Relaxed structures from a DFT study of these cases:
- HfCl4 adsorbed on a full inhibitor layer of 1,3-dimethylimidazol-2-ylidene (bound by IMe + H* → C5H9N2*; 0.7 per nm²) on amorphous SiO2 with 4.1 OH per nm²
- the reaction O-H* + HfCl4 → O-HfCl3* + HCl at a full inhibitor layer of 1,3-dimethylimidazol-2-ylidene (bound by IMe + H* → C5H9N2*; 0.7 per nm²) on amorphous SiO2 with 4.1 OH per nm²

They can include metastable forms and reference structures, such as a clean host or a free molecule. Learned potentials proposed many of the starting structures, and made any amorphous part.

A slab (C5Cl4H20HfN2O60Si29), relaxed in r2SCAN+rVV10 with the first 34 atoms held:
121
Lattice="12.0481 0 0 -0.1842 12.0409 0 0 0 27.5" pbc="T T F"
H 6.495 8.504 6
H 1.397 2.37 6.221
H 5.891 4.253 6.189
H 11.44 11.547 6.235
O 0.269 11.591 6.618
O 0.771 2.226 6.933
O 8.161 3.645 7.092
H 10.633 4.226 7.212
Si 6.606 3.958 7.436
Si 6.571 8.685 7.449
Si 0.771 0.764 7.654
O 7.192 10.182 7.743
H 2.94 4.14 7.884
Si 9.444 3.98 8.027
O 5.941 2.668 8.148
O 7.549 7.546 8.092
O 5.076 8.57 8.086
O 2.237 0.405 8.21
O 6.488 5.182 8.481
O 9.145 0.083 8.704
O 11.695 0.874 8.784
O 9.067 5.368 8.81
O 3.884 10.753 8.875
O 9.703 2.679 8.951
Si 7.654 6.183 8.968
Si 7.948 10.878 9
Si 3.326 0.06 9.347
Si 10.2 1.178 9.301
Si 4.285 9.267 9.312
O 8.806 9.659 9.647
O 2.968 8.441 9.835
O 6.863 11.426 10.101
O 5.329 9.28 10.562
O 2.308 11.819 10.685
Si 3.002 4.29 9.333
O 2.99 5.885 9.469
O 4.474 1.166 9.665
Si 5.368 2.519 9.68
O 4.378 3.749 9.99
O 1.797 3.58 10.16
O 7.311 6.436 10.527
Si 2.839 7.022 10.575
O 10.314 1.066 10.902
O 6.5 2.641 10.867
Si 9.221 9.475 11.205
O 1.397 6.807 11.282
O 10.718 9.983 11.446
O 11.722 3.216 11.567
O 4.134 7.02 11.572
Si 1.285 3.301 11.676
O 9.007 7.966 11.712
Si 7.106 11.457 11.706
O 9.037 3.153 11.784
Si 10.438 2.314 11.938
Si 4.953 8.402 11.906
Si 7.654 7.103 11.951
Si 2.014 0.289 12.14
O 7.892 0.848 12.088
Si 7.605 2.427 12.051
O 8.224 10.378 12.096
O 1.981 1.926 12.236
O 0.328 11.814 12.338
O 6.401 8.006 12.484
O 1.648 4.583 12.634
Si 1.117 6.133 12.738
O 5.863 11.203 12.71
O 3.93 9.237 12.833
Si 11.471 10.554 12.755
O 7.928 6.041 13.126
O 0.336 9.316 13.238
O 11.649 6.214 13.295
O 2.754 11.622 13.278
O 10.673 1.76 13.421
O 7.235 2.757 13.617
H 4.003 5.341 13.551
O 1.939 7.132 13.745
Si 3.341 10.251 13.948
O 10.423 11.143 13.854
H 5.324 4.229 13.975
Si 1.147 8.449 14.345
C 4.547 4.879 14.371
Si 5.949 11.2 14.359
Si 10.346 0.59 14.494
Si 8.181 6.405 14.712
O 6.216 0.686 14.848
O 8.771 0.777 14.837
H 7.78 4.249 14.755
H 8.032 10.496 14.774
Si 7.453 1.73 14.935
Si 11.201 6.552 14.863
O 9.663 7.019 14.853
O 2.266 9.48 14.887
O 7.118 10.219 14.911
O 4.553 10.645 14.927
H 4.998 5.641 15.007
H 4.557 2.128 15.073
N 3.638 4.073 15.173
O 7.052 7.358 15.314
H 7.098 8.325 15.265
C 3.775 2.774 15.435
O 8.077 4.916 15.399
O 0.061 7.832 15.36
O 11.567 5.274 15.738
O 11.293 0.69 15.787
C 2.538 4.544 15.846
H 2.24 5.574 15.798
N 2.785 2.401 16.248
O 7.343 2.591 16.24
H 10.975 4.758 16.32
H 3.367 0.409 16.383
H 11.022 1.388 16.419
H 1.61 0.696 16.54
C 1.995 3.493 16.516
C 2.603 1.063 16.799
H 1.12 3.432 17.14
Cl 10.218 3.093 17.325
Hf 7.825 4.019 17.575
Cl 5.631 4.967 17.585
H 2.718 1.107 17.881
Cl 8.924 6.093 18.068
Cl 7.548 2.866 19.582

A slab (C5Cl4H20HfN2O60Si29), relaxed in r2SCAN+rVV10 with the first 34 atoms held:
121
Lattice="12.0481 0 0 -0.1842 12.0409 0 0 0 27.5" pbc="T T F"
H 6.495 8.504 6
H 1.397 2.37 6.221
H 5.891 4.253 6.189
H 11.44 11.547 6.235
O 0.269 11.591 6.618
O 0.771 2.226 6.933
O 8.161 3.645 7.092
H 10.633 4.226 7.212
Si 6.606 3.958 7.436
Si 6.571 8.685 7.449
Si 0.771 0.764 7.654
O 7.192 10.182 7.743
H 2.94 4.14 7.884
Si 9.444 3.98 8.027
O 5.941 2.668 8.148
O 7.549 7.546 8.092
O 5.076 8.57 8.086
O 2.237 0.405 8.21
O 6.488 5.182 8.481
O 9.145 0.083 8.704
O 11.695 0.874 8.784
O 9.067 5.368 8.81
O 3.884 10.753 8.875
O 9.703 2.679 8.951
Si 7.654 6.183 8.968
Si 7.948 10.878 9
Si 3.326 0.06 9.347
Si 10.2 1.178 9.301
Si 4.285 9.267 9.312
O 8.806 9.659 9.647
O 2.968 8.441 9.835
O 6.863 11.426 10.101
O 5.329 9.28 10.562
O 2.308 11.819 10.685
Si 3.002 4.291 9.333
O 2.991 5.887 9.467
O 4.474 1.166 9.665
Si 5.368 2.519 9.68
O 4.377 3.749 9.99
O 1.796 3.583 10.161
O 7.313 6.435 10.527
Si 2.839 7.022 10.575
O 10.314 1.068 10.902
O 6.499 2.641 10.869
Si 9.221 9.475 11.205
O 1.398 6.806 11.283
O 10.718 9.985 11.442
O 11.721 3.217 11.567
O 4.134 7.02 11.572
Si 1.284 3.304 11.677
O 9.008 7.966 11.713
Si 7.106 11.457 11.706
O 9.036 3.153 11.788
Si 10.437 2.315 11.938
Si 4.954 8.402 11.906
Si 7.655 7.101 11.952
Si 2.016 0.291 12.139
O 7.894 0.848 12.085
Si 7.604 2.426 12.053
O 8.224 10.378 12.096
O 1.982 1.928 12.235
O 0.33 11.817 12.338
O 6.401 8.005 12.483
O 1.647 4.584 12.637
Si 1.116 6.133 12.74
O 5.864 11.204 12.711
O 3.929 9.238 12.831
Si 11.473 10.555 12.751
O 7.928 6.04 13.128
O 0.341 9.317 13.228
O 11.648 6.216 13.296
O 2.757 11.625 13.278
O 10.676 1.76 13.421
O 7.229 2.751 13.619
H 4.028 5.423 13.572
O 1.938 7.134 13.745
Si 3.342 10.252 13.947
O 10.426 11.14 13.852
H 5.343 4.291 13.956
Si 1.147 8.453 14.341
C 4.566 4.925 14.375
Si 5.952 11.196 14.36
Si 10.346 0.588 14.491
Si 8.175 6.403 14.716
O 8.77 0.769 14.826
H 7.766 4.247 14.762
H 8.035 10.483 14.753
O 6.216 0.68 14.854
Si 7.455 1.723 14.936
Si 11.203 6.556 14.865
O 9.66 7.008 14.861
O 2.264 9.484 14.885
O 7.122 10.214 14.906
O 4.556 10.639 14.925
H 4.569 2.149 14.965
H 5.015 5.659 15.045
N 3.65 4.089 15.136
C 3.786 2.781 15.348
O 7.047 7.364 15.308
H 7.098 8.33 15.261
O 8.051 4.917 15.406
O 0.054 7.845 15.355
O 11.292 0.687 15.784
C 2.549 4.534 15.825
O 11.588 5.292 15.751
H 2.254 5.566 15.821
N 2.797 2.377 16.146
H 1.693 0.6 16.159
O 7.361 2.578 16.245
H 10.996 4.749 16.31
H 3.464 0.418 16.356
H 11.029 1.388 16.415
C 2.006 3.458 16.452
C 2.592 1.013 16.616
H 1.135 3.374 17.078
Cl 10.225 3.127 17.303
Hf 7.821 4.01 17.584
Cl 5.577 4.835 17.616
H 2.475 1.026 17.698
Cl 8.833 6.125 18.065
Cl 7.656 2.879 19.616

A slab (C5Cl4H20HfN2O60Si29), relaxed in r2SCAN+rVV10 with the first 34 atoms held:
121
Lattice="12.0481 0 0 -0.1842 12.0409 0 0 0 27.5" pbc="T T F"
H 6.495 8.504 6
H 1.397 2.37 6.221
H 5.891 4.253 6.189
H 11.44 11.547 6.235
O 0.269 11.591 6.618
O 0.771 2.226 6.933
O 8.161 3.645 7.092
H 10.633 4.226 7.212
Si 6.606 3.958 7.436
Si 6.571 8.685 7.449
Si 0.771 0.764 7.654
O 7.192 10.182 7.743
H 2.94 4.14 7.884
Si 9.444 3.98 8.027
O 5.941 2.668 8.148
O 7.549 7.546 8.092
O 5.076 8.57 8.086
O 2.237 0.405 8.21
O 6.488 5.182 8.481
O 9.145 0.083 8.704
O 11.695 0.874 8.784
O 9.067 5.368 8.81
O 3.884 10.753 8.875
O 9.703 2.679 8.951
Si 7.654 6.183 8.968
Si 7.948 10.878 9
Si 3.326 0.06 9.347
Si 10.2 1.178 9.301
Si 4.285 9.267 9.312
O 8.806 9.659 9.647
O 2.968 8.441 9.835
O 6.863 11.426 10.101
O 5.329 9.28 10.562
O 2.308 11.819 10.685
Si 3.001 4.291 9.331
O 2.994 5.888 9.45
O 4.474 1.165 9.665
Si 5.364 2.522 9.676
O 4.374 3.749 9.987
O 1.797 3.578 10.159
O 7.319 6.44 10.527
Si 2.853 7.015 10.568
O 10.311 1.074 10.905
O 6.504 2.649 10.851
Si 9.223 9.488 11.209
O 1.417 6.777 11.282
O 10.714 10.001 11.476
O 11.728 3.217 11.574
O 4.153 7.011 11.553
Si 1.296 3.293 11.678
O 9.013 7.98 11.715
Si 7.101 11.467 11.704
O 9.031 3.162 11.787
Si 10.434 2.327 11.936
Si 7.663 7.11 11.949
Si 4.957 8.392 11.903
Si 7.591 2.444 12.046
Si 2.021 0.275 12.147
O 7.873 0.862 12.094
O 8.226 10.396 12.098
O 1.978 1.911 12.239
O 0.338 11.798 12.373
O 6.41 8.012 12.484
O 1.679 4.557 12.648
Si 1.163 6.11 12.746
O 5.853 11.198 12.697
O 3.923 9.222 12.827
Si 11.46 10.557 12.798
O 7.967 6.054 13.121
O 11.693 6.164 13.31
O 0.285 9.303 13.31
O 2.764 11.602 13.281
O 10.661 1.778 13.426
O 7.201 2.784 13.605
O 1.963 7.139 13.731
O 10.416 11.173 13.896
Si 3.34 10.229 13.951
Si 5.934 11.205 14.341
Si 1.151 8.417 14.366
Si 10.294 0.626 14.501
H 7.65 4.291 14.731
Si 8.205 6.411 14.706
O 6.159 0.69 14.833
O 8.713 0.806 14.815
H 8.034 10.568 14.767
Si 7.379 1.748 14.904
Si 11.26 6.468 14.882
O 9.717 6.918 14.909
O 2.262 9.467 14.898
O 7.131 10.263 14.914
O 4.568 10.596 14.925
H 2.034 2.895 15.061
H 7.174 8.388 15.182
O 7.13 7.426 15.298
O 8.007 4.921 15.385
O 0.098 7.759 15.396
O 11.623 5.156 15.721
O 11.178 0.772 15.84
C 2.231 3.019 16.126
O 7.274 2.571 16.242
H 2.921 3.845 16.281
H 11.036 4.722 16.367
H 1.19 0.438 16.452
H 10.865 1.469 16.452
H 1.295 3.215 16.645
N 2.838 1.802 16.656
C 2.215 0.578 16.76
C 4.087 1.695 17.109
H 4.807 2.5 17.157
Cl 5.427 4.936 17.252
C 2.94 11.763 17.297
N 4.28 0.437 17.507
Cl 10.058 3.178 17.453
Hf 7.678 4.084 17.501
H 2.87 10.715 17.528
H 5.641 11.08 17.471
H 6.282 0.681 18.009
Cl 8.646 6.181 18.114
C 5.337 11.948 18.056
H 5.181 11.656 19.093
Cl 7.189 2.949 19.512

A slab (C5H20N2O60Si29), relaxed in r2SCAN+rVV10 with the first 34 atoms held:
116
Lattice="12.0481 0 0 -0.1842 12.0409 0 0 0 25" pbc="T T F"
H 6.495 8.504 6
H 1.397 2.37 6.221
H 5.891 4.253 6.189
H 11.44 11.547 6.235
O 0.269 11.591 6.618
O 0.771 2.226 6.933
O 8.161 3.645 7.092
H 10.633 4.226 7.212
Si 6.606 3.958 7.436
Si 6.571 8.685 7.449
Si 0.771 0.764 7.654
O 7.192 10.182 7.744
H 2.94 4.14 7.884
Si 9.444 3.98 8.027
O 5.941 2.668 8.148
O 7.549 7.546 8.092
O 5.076 8.57 8.086
O 2.237 0.405 8.21
O 6.488 5.182 8.481
O 9.145 0.083 8.704
O 11.695 0.874 8.784
O 9.067 5.368 8.81
O 3.884 10.753 8.875
O 9.703 2.679 8.951
Si 7.654 6.183 8.968
Si 7.948 10.878 9.001
Si 3.326 0.06 9.347
Si 10.2 1.178 9.301
Si 4.285 9.267 9.312
O 8.806 9.659 9.647
O 2.968 8.441 9.835
O 6.863 11.426 10.101
O 5.329 9.28 10.562
O 2.308 11.819 10.685
Si 3.023 4.296 9.329
O 3.03 5.892 9.464
O 4.469 1.165 9.661
Si 5.369 2.511 9.665
O 4.387 3.743 9.997
O 1.812 3.597 10.154
O 7.309 6.422 10.531
Si 2.848 7.022 10.572
O 6.539 2.617 10.791
O 10.37 1.101 10.899
Si 9.182 9.463 11.22
O 1.399 6.778 11.261
O 10.664 10.002 11.508
O 11.736 3.284 11.553
O 4.122 7.034 11.593
Si 1.299 3.316 11.665
O 8.998 7.947 11.704
Si 7.112 11.496 11.708
O 9.053 3.185 11.762
Si 10.458 2.367 11.915
Si 4.974 8.4 11.912
O 8.005 0.858 11.997
Si 7.627 2.425 11.983
Si 7.664 7.056 11.974
Si 2.003 0.288 12.135
O 8.155 10.342 12.109
O 1.964 1.927 12.227
O 0.321 11.807 12.347
O 6.408 7.976 12.497
O 1.701 4.581 12.643
Si 1.155 6.13 12.735
O 5.874 11.386 12.75
Si 11.425 10.591 12.801
O 4.002 9.269 12.864
O 7.931 5.996 13.143
H 4.326 4.57 13.225
O 11.708 6.169 13.338
O 0.269 9.348 13.33
O 2.746 11.622 13.269
O 10.728 1.829 13.404
O 7.104 2.736 13.474
O 1.973 7.183 13.689
O 10.392 11.231 13.893
Si 3.377 10.288 13.954
C 4.674 4.326 14.229
H 5.715 4.612 14.343
Si 1.168 8.46 14.34
H 4.578 3.258 14.409
Si 5.953 11.341 14.405
Si 10.295 0.699 14.476
H 8.01 10.468 14.605
Si 8.298 6.31 14.737
O 9.677 7.229 14.669
O 8.733 0.947 14.779
Si 11.156 6.615 14.841
Si 7.4 1.908 14.877
O 2.308 9.474 14.882
O 7.107 10.304 14.9
O 4.562 10.725 14.947
O 6.22 0.791 14.994
H 7.115 8.208 15.105
N 3.875 5.042 15.215
H 2.132 3.791 15.326
O 7.11 7.271 15.348
O 0.149 7.776 15.399
O 8.552 5.009 15.572
H 5.184 6.693 15.642
C 2.631 4.678 15.674
O 11.201 0.814 15.813
C 4.232 6.189 15.79
H 7.849 3.826 15.926
H 10.217 5.034 15.925
O 11.161 5.365 15.86
O 7.386 2.902 16.103
H 11.019 1.554 16.397
C 2.234 5.636 16.553
N 3.246 6.567 16.608
H 1.311 5.745 17.095
H 4.006 8.45 17.061
H 2.288 8.225 17.424
C 3.268 7.755 17.451
H 3.521 7.477 18.473

A slab (C5H20N2O60Si29), relaxed in r2SCAN+rVV10 with the first 34 atoms held:
116
Lattice="12.0481 0 0 -0.1842 12.0409 0 0 0 25" pbc="T T F"
H 6.495 8.504 6
H 1.397 2.37 6.221
H 5.891 4.253 6.189
H 11.44 11.547 6.235
O 0.269 11.591 6.618
O 0.771 2.226 6.933
O 8.161 3.645 7.092
H 10.633 4.226 7.212
Si 6.606 3.958 7.436
Si 6.571 8.685 7.449
Si 0.771 0.764 7.654
O 7.192 10.182 7.744
H 2.94 4.14 7.884
Si 9.444 3.98 8.027
O 5.941 2.668 8.148
O 7.549 7.546 8.092
O 5.076 8.57 8.086
O 2.237 0.405 8.21
O 6.488 5.182 8.481
O 9.145 0.083 8.704
O 11.695 0.874 8.784
O 9.067 5.368 8.81
O 3.884 10.753 8.875
O 9.703 2.679 8.951
Si 7.654 6.183 8.968
Si 7.948 10.878 9.001
Si 3.326 0.06 9.347
Si 10.2 1.178 9.301
Si 4.285 9.267 9.312
O 8.806 9.659 9.647
O 2.968 8.441 9.835
O 6.863 11.426 10.101
O 5.329 9.28 10.562
O 2.308 11.819 10.685
Si 3.019 4.291 9.332
O 3.019 5.886 9.467
O 4.47 1.163 9.662
Si 5.368 2.512 9.664
O 4.387 3.743 9.994
O 1.813 3.577 10.153
O 7.309 6.427 10.528
Si 2.848 7.021 10.572
O 6.547 2.616 10.78
O 10.368 1.104 10.901
Si 9.179 9.459 11.221
O 1.4 6.79 11.265
O 10.659 10.002 11.51
O 11.739 3.281 11.564
O 4.127 7.033 11.587
Si 1.304 3.313 11.671
O 8.995 7.946 11.71
Si 7.109 11.498 11.706
O 9.052 3.179 11.79
Si 10.461 2.363 11.925
Si 4.979 8.396 11.912
O 7.998 0.86 12.006
Si 7.618 2.428 11.985
Si 7.665 7.047 11.978
Si 1.999 0.281 12.134
O 8.152 10.343 12.111
O 1.958 1.918 12.237
O 0.323 11.79 12.358
O 6.411 7.973 12.5
O 1.719 4.582 12.63
Si 1.16 6.125 12.732
O 5.867 11.383 12.742
Si 11.418 10.579 12.81
O 4.002 9.265 12.863
O 7.932 5.971 13.127
O 11.71 6.151 13.325
O 2.746 11.619 13.269
O 10.745 1.812 13.409
O 0.24 9.33 13.352
O 7.055 2.737 13.465
O 1.972 7.175 13.697
H 4.336 5.661 13.827
O 10.384 11.234 13.896
Si 3.367 10.273 13.953
H 5.587 4.538 14.42
Si 1.154 8.444 14.358
Si 5.943 11.329 14.394
Si 10.27 0.698 14.476
H 7.969 10.37 14.48
C 4.733 5.149 14.703
Si 8.301 6.239 14.732
O 9.676 7.167 14.677
O 8.713 0.973 14.773
Si 11.16 6.568 14.84
Si 7.374 1.918 14.87
O 2.285 9.483 14.877
O 7.099 10.306 14.89
O 4.542 10.745 14.943
O 6.197 0.788 14.985
H 4.629 2.341 15.094
H 7.07 8.086 15.181
N 3.701 4.278 15.26
C 3.786 2.955 15.368
H 5.048 5.876 15.449
O 7.114 7.146 15.39
O 0.146 7.731 15.403
O 8.592 4.903 15.508
H 1.593 0.719 15.625
O 11.136 0.838 15.845
C 2.481 4.681 15.752
O 11.185 5.293 15.825
H 2.188 5.715 15.771
N 2.657 2.499 15.914
H 7.837 3.836 15.896
H 10.244 4.949 15.877
H 3.315 0.539 16.082
O 7.312 2.914 16.089
C 2.4 1.104 16.245
C 1.821 3.564 16.156
H 10.708 1.326 16.552
H 0.833 3.455 16.567
H 2.109 1.034 17.291

A slab (C5H20N2O60Si29), relaxed in r2SCAN+rVV10 with the first 34 atoms held:
116
Lattice="12.0481 0 0 -0.1842 12.0409 0 0 0 25" pbc="T T F"
H 6.495 8.504 6
H 1.397 2.37 6.221
H 5.891 4.253 6.189
H 11.44 11.547 6.235
O 0.269 11.591 6.618
O 0.771 2.226 6.933
O 8.161 3.645 7.092
H 10.633 4.226 7.212
Si 6.606 3.958 7.436
Si 6.571 8.685 7.449
Si 0.771 0.764 7.654
O 7.192 10.182 7.744
H 2.94 4.14 7.884
Si 9.444 3.98 8.027
O 5.941 2.668 8.148
O 7.549 7.546 8.092
O 5.076 8.57 8.086
O 2.237 0.405 8.21
O 6.488 5.182 8.481
O 9.145 0.083 8.704
O 11.695 0.874 8.784
O 9.067 5.368 8.81
O 3.884 10.753 8.875
O 9.703 2.679 8.951
Si 7.654 6.183 8.968
Si 7.948 10.878 9.001
Si 3.326 0.06 9.347
Si 10.2 1.178 9.301
Si 4.285 9.267 9.312
O 8.806 9.659 9.647
O 2.968 8.441 9.835
O 6.863 11.426 10.101
O 5.329 9.28 10.562
O 2.308 11.819 10.685
Si 3.025 4.297 9.33
O 3.039 5.893 9.463
O 4.47 1.163 9.66
Si 5.37 2.509 9.666
O 4.389 3.74 9.997
O 1.813 3.6 10.153
O 7.308 6.424 10.53
Si 2.851 7.021 10.572
O 6.541 2.61 10.79
O 10.371 1.099 10.899
Si 9.183 9.463 11.22
O 1.401 6.776 11.257
O 11.737 3.282 11.55
O 10.663 10.007 11.504
O 4.124 7.035 11.593
Si 1.3 3.318 11.664
O 8.999 7.946 11.704
Si 7.111 11.496 11.708
O 9.053 3.183 11.759
Si 10.459 2.365 11.915
Si 4.975 8.401 11.913
O 8.008 0.855 12.003
Si 7.629 2.423 11.984
Si 7.665 7.055 11.974
Si 2.004 0.289 12.135
O 8.152 10.339 12.109
O 1.966 1.928 12.223
O 0.323 11.808 12.351
O 6.41 7.977 12.498
O 1.7 4.582 12.642
Si 1.157 6.131 12.733
O 5.871 11.385 12.746
Si 11.421 10.594 12.8
O 4.002 9.27 12.864
O 7.932 5.992 13.139
H 4.256 4.473 13.247
O 11.708 6.17 13.334
O 0.259 9.349 13.33
O 2.751 11.626 13.267
O 10.731 1.829 13.403
O 7.106 2.736 13.472
O 1.972 7.189 13.684
O 10.38 11.235 13.884
Si 3.377 10.289 13.954
C 4.615 4.246 14.251
H 5.664 4.509 14.34
Si 1.164 8.463 14.338
Si 5.954 11.338 14.401
Si 10.295 0.702 14.477
H 4.497 3.185 14.459
H 8.004 10.439 14.554
Si 8.303 6.301 14.734
O 9.678 7.224 14.666
O 8.74 0.968 14.795
Si 11.159 6.612 14.839
Si 7.396 1.913 14.88
O 2.301 9.482 14.878
O 7.11 10.302 14.889
O 4.563 10.724 14.946
O 6.223 0.788 14.99
H 7.114 8.195 15.109
N 3.851 5.008 15.231
O 7.113 7.257 15.348
H 2.063 3.825 15.388
O 0.149 7.775 15.397
O 8.56 4.998 15.565
H 5.225 6.621 15.614
C 2.599 4.7 15.71
O 11.215 0.8 15.805
C 4.258 6.151 15.78
H 7.834 3.83 15.927
H 10.223 5.026 15.918
O 11.167 5.359 15.854
O 7.355 2.913 16.101
H 11.028 1.519 16.413
C 2.25 5.689 16.574
N 3.295 6.584 16.598
H 4.109 8.457 16.986
H 1.342 5.841 17.13
C 3.374 7.784 17.419
H 2.403 8.272 17.42
H 3.661 7.519 18.436

A slab (C5Cl4H20HfN2O60Si29), relaxed in r2SCAN+rVV10 with the first 34 atoms held:
121
Lattice="12.0481 0 0 -0.1842 12.0409 0 0 0 27.5" pbc="T T F"
H 6.495 8.504 6
H 1.397 2.37 6.221
H 5.891 4.253 6.189
H 11.44 11.547 6.235
O 0.269 11.591 6.618
O 0.771 2.226 6.933
O 8.161 3.645 7.092
H 10.633 4.226 7.212
Si 6.606 3.958 7.436
Si 6.571 8.685 7.449
Si 0.771 0.764 7.654
O 7.192 10.182 7.743
H 2.94 4.14 7.884
Si 9.444 3.98 8.027
O 5.941 2.668 8.148
O 7.549 7.546 8.092
O 5.076 8.57 8.086
O 2.237 0.405 8.21
O 6.488 5.182 8.481
O 9.145 0.083 8.704
O 11.695 0.874 8.784
O 9.067 5.368 8.81
O 3.884 10.753 8.875
O 9.703 2.679 8.951
Si 7.654 6.183 8.968
Si 7.948 10.878 9
Si 3.326 0.06 9.347
Si 10.2 1.178 9.301
Si 4.285 9.267 9.312
O 8.806 9.659 9.647
O 2.968 8.441 9.835
O 6.863 11.426 10.101
O 5.329 9.28 10.562
O 2.308 11.819 10.685
Si 3.017 4.293 9.327
O 3.035 5.89 9.442
O 4.471 1.163 9.659
Si 5.366 2.511 9.666
O 4.38 3.74 9.997
O 1.8 3.604 10.15
O 7.325 6.417 10.543
Si 2.849 7.014 10.554
O 6.532 2.622 10.798
O 10.333 1.087 10.904
O 1.396 6.765 11.232
Si 9.205 9.477 11.214
O 10.684 10.017 11.498
O 11.729 3.258 11.552
O 4.128 7.018 11.572
Si 1.293 3.31 11.663
O 9.007 7.96 11.714
Si 7.096 11.462 11.714
O 9.036 3.163 11.774
Si 10.447 2.347 11.929
Si 4.951 8.403 11.902
Si 7.6 2.428 12.006
Si 7.66 7.094 11.97
Si 2.008 0.289 12.138
O 7.91 0.849 12.085
O 8.182 10.351 12.091
O 1.972 1.928 12.216
O 0.33 11.81 12.362
O 6.388 7.984 12.495
O 1.7 4.579 12.633
Si 1.162 6.128 12.709
O 5.849 11.218 12.714
O 3.935 9.237 12.835
Si 11.402 10.617 12.817
H 4.307 4.858 13.123
O 7.931 6.077 13.197
O 11.712 6.152 13.318
O 2.765 11.629 13.263
O 10.711 1.828 13.42
O 0.21 9.353 13.362
O 7.096 2.812 13.498
O 1.957 7.204 13.652
Si 3.361 10.277 13.939
O 10.358 11.273 13.877
C 4.614 4.53 14.116
H 4.392 3.473 14.248
H 5.683 4.683 14.24
Si 1.15 8.469 14.333
Si 5.964 11.241 14.372
Si 10.267 0.715 14.517
O 6.186 0.734 14.819
Si 7.314 1.879 14.842
Si 8.281 6.438 14.753
O 9.763 7.09 14.807
O 8.744 1.113 14.888
Si 11.262 6.528 14.86
O 2.277 9.492 14.869
H 7.267 9.468 14.91
O 7.225 10.438 14.945
O 4.57 10.634 14.928
N 3.897 5.278 15.141
H 5.111 7.044 15.268
O 7.226 7.595 15.264
O 0.18 7.743 15.408
H 2.286 3.931 15.59
C 4.249 6.481 15.594
O 8.223 5.167 15.707
O 11.202 0.79 15.832
C 2.759 4.874 15.796
O 11.489 5.23 15.783
O 7.066 2.776 16.138
H 7.085 7.511 16.226
H 10.795 4.852 16.34
H 10.975 1.434 16.508
N 3.38 6.848 16.535
C 2.439 5.856 16.679
H 4.145 8.756 16.874
Cl 3.8 1.831 17.24
Hf 7.657 4.16 17.336
H 1.623 5.935 17.373
C 3.489 8.042 17.364
H 2.503 8.487 17.474
H 4.815 2.26 17.937
Cl 9.879 3.655 18.022
Cl 6.539 6.244 18.001
H 3.895 7.765 18.336
Cl 6.485 3.095 19.177

A slab (C5Cl3H19HfN2O60Si29), relaxed in r2SCAN+rVV10 with the first 34 atoms held:
119
Lattice="12.0481 0 0 -0.1842 12.0409 0 0 0 27.5" pbc="T T F"
H 6.495 8.504 6
H 1.397 2.37 6.221
H 5.891 4.253 6.189
H 11.44 11.547 6.235
O 0.269 11.591 6.618
O 0.771 2.226 6.933
O 8.161 3.645 7.092
H 10.633 4.226 7.212
Si 6.606 3.958 7.436
Si 6.571 8.685 7.449
Si 0.771 0.764 7.654
O 7.192 10.182 7.743
H 2.94 4.14 7.884
Si 9.444 3.98 8.027
O 5.941 2.668 8.148
O 7.549 7.546 8.092
O 5.076 8.57 8.086
O 2.237 0.405 8.21
O 6.488 5.182 8.481
O 9.145 0.083 8.704
O 11.695 0.874 8.784
O 9.067 5.368 8.81
O 3.884 10.753 8.875
O 9.703 2.679 8.951
Si 7.654 6.183 8.968
Si 7.948 10.878 9
Si 3.326 0.06 9.347
Si 10.2 1.178 9.301
Si 4.285 9.267 9.312
O 8.806 9.659 9.647
O 2.968 8.441 9.835
O 6.863 11.426 10.101
O 5.329 9.28 10.562
O 2.308 11.819 10.685
Si 3.016 4.291 9.327
O 3.04 5.889 9.437
O 4.47 1.163 9.657
Si 5.366 2.51 9.667
O 4.379 3.738 9.998
O 1.798 3.603 10.148
O 7.327 6.416 10.543
Si 2.851 7.013 10.549
O 6.529 2.619 10.801
O 10.334 1.088 10.904
O 1.396 6.762 11.219
Si 9.204 9.475 11.215
O 10.681 10.02 11.5
O 11.727 3.255 11.558
O 4.127 7.018 11.57
Si 1.291 3.309 11.662
O 9.01 7.957 11.711
Si 7.095 11.459 11.715
O 9.032 3.162 11.775
Si 10.443 2.346 11.934
Si 4.954 8.4 11.901
Si 7.599 2.424 12.009
Si 7.665 7.088 11.973
Si 2.006 0.288 12.138
O 7.911 0.845 12.086
O 8.178 10.345 12.091
O 1.974 1.928 12.216
O 0.326 11.814 12.364
O 6.39 7.977 12.496
O 1.697 4.581 12.628
Si 1.157 6.131 12.697
O 5.848 11.218 12.716
O 3.937 9.233 12.833
Si 11.396 10.622 12.821
H 4.354 4.979 12.999
O 7.938 6.068 13.195
O 11.707 6.165 13.296
O 2.761 11.625 13.264
O 10.698 1.828 13.425
O 0.209 9.361 13.366
O 7.087 2.802 13.499
O 1.955 7.207 13.636
Si 3.36 10.271 13.938
O 10.352 11.277 13.88
H 4.414 3.516 14.017
C 4.647 4.577 13.968
H 5.716 4.709 14.116
Si 1.149 8.467 14.328
Si 5.963 11.234 14.374
Si 10.252 0.717 14.524
O 6.169 0.729 14.823
Si 7.297 1.877 14.85
Si 8.293 6.417 14.757
Si 11.266 6.524 14.848
O 9.769 7.088 14.798
O 8.725 1.111 14.891
O 2.278 9.486 14.868
H 7.264 9.46 14.926
O 7.223 10.431 14.946
O 4.567 10.629 14.929
N 3.926 5.259 15.036
H 5.103 7.041 15.227
O 7.231 7.568 15.271
H 2.343 3.861 15.436
O 0.185 7.737 15.401
C 4.254 6.449 15.534
C 2.806 4.798 15.689
O 8.263 5.14 15.699
O 11.176 0.799 15.844
O 11.523 5.229 15.761
O 7.023 2.77 16.144
H 7.066 7.45 16.228
H 10.831 4.773 16.264
H 10.919 1.436 16.519
N 3.383 6.76 16.494
C 2.468 5.74 16.609
H 4.134 8.655 16.917
Hf 7.706 4.111 17.344
H 1.649 5.778 17.304
C 3.47 7.922 17.368
H 2.479 8.358 17.476
Cl 9.98 3.527 17.841
Cl 6.507 6.177 17.95
H 3.862 7.609 18.335
Cl 6.812 3.128 19.322
